Relaxed structures from a DFT study of cleavage through a sheet of Sb on Co sites in the (0001) plane of Co (P63/mmc); 4.78 Sb per nm² or 1 per 4 primitive cells of the plane, neutral cell, cut between atomic planes 1.98 Å apart

They can include metastable forms, forms that only their symmetry keeps from distorting, and reference structures, such as a clean host or a free molecule. Many lattices were held, and may come from another functional. Learned potentials proposed many of the starting structures, and made any amorphous part.

A slab (31 Co and 1 Sb atoms, net moment 49.1 μB), relaxed in PBEsol with the first 8 atoms held:
32
Lattice="4.9146 0 0 2.4573 4.2562 0 0 0 26.4" pbc="T T F"
Co 1.228 0.709 12.203
Co 3.685 0.709 12.203
Co 2.456 2.837 12.203
Co 4.914 2.837 12.203
Co 2.456 1.418 14.188
Co 4.914 1.418 14.188
Co 3.685 3.546 14.188
Co 6.142 3.546 14.188
Co 2.457 1.418 6.289
Co 4.914 1.418 6.289
Co 3.685 3.546 6.291
Co 6.142 3.547 6.289
Co 1.228 0.709 8.219
Co 3.685 0.709 8.22
Co 2.456 2.837 8.219
Co 4.914 2.837 8.219
Co 2.458 1.417 10.233
Co 4.912 1.417 10.233
Co 3.685 3.546 10.232
Co 6.142 3.548 10.233
Co 3.685 0.709 16.147
Co 1.228 0.718 16.18
Co 2.448 2.832 16.18
Co 4.922 2.832 16.18
Co 3.685 3.546 18.148
Co 2.474 1.408 18.157
Co 4.896 1.408 18.157
Co 6.142 3.566 18.157
Co 1.228 0.71 20.078
Co 2.456 2.837 20.078
Co 4.914 2.837 20.078
Sb 3.685 0.709 20.881

A periodic cell of the crystal with a sheet of the guest (Co31Sb, net moment 46.7 μB), relaxed in PBEsol with its height free:
{"group": "P-6m2", "cell": {"a": 4.915, "c": 16.099}, "sites": [["Co", "1c", "1/3", "2/3", 0], ["Co", "2h", "1/3", "2/3", 0.247], ["Co", "2i", "2/3", "1/3", 0.1232], ["Co", "2i", "2/3", "1/3", 0.3737], ["Co", "3j", 0.3332, 0.1666, 0], ["Co", "3k", 0.3336, 0.1668, 0.5], ["Co", "6n", 0.1634, 0.3267, 0.3674], ["Co", "6n", 0.1664, 0.3329, 0.1231], ["Co", "6n", 0.334, 0.167, 0.2467], ["Sb", "1d", "1/3", "2/3", 0.5]]}
